Relaxed crystal structures

K2AgBr3F (Amm2), relaxed in r2SCAN+rVV10:
{"group": "Amm2", "cell": {"a": 3.887, "b": 9.138, "c": 10.935}, "sites": [["K", "4d", 0, 0.2026, 0], ["Ag", "2b", 0.5, 0, 0.2508], ["Br", "2b", 0.5, 0, 0.4816], ["Br", "4e", 0.5, 0.2212, 0.7469], ["F", "2b", 0.5, 0, 0.0497]]}

K2CuCl2F2 (Cmce), relaxed in r2SCAN+rVV10:
{"group": "Cmce", "cell": {"a": 14.509, "b": 6.123, "c": 6.123}, "sites": [["Cu", "4a", 0, 0, 0], ["K", "8d", 0.378, 0, 0], ["Cl", "8d", 0.1595, 0, 0], ["F", "8f", 0, 0.2195, 0.2195]]}

K2Ag3Mn3Te6 (Imm2), relaxed in r2SCAN+rVV10:
{"group": "Imm2", "cell": {"a": 4.345, "b": 12.958, "c": 15.284}, "sites": [["K", "4d", 0, 0.3227, 0], ["Ag", "2b", 0, 0.5, 0.2467], ["Ag", "4d", 0, 0.1678, 0.2504], ["Mn", "2b", 0, 0.5, 0.7511], ["Mn", "4d", 0, 0.1692, 0.7491], ["Te", "2a", 0, 0, 0.3679], ["Te", "2a", 0, 0, 0.633], ["Te", "4d", 0, 0.3363, 0.3632], ["Te", "4d", 0, 0.3353, 0.636]]}
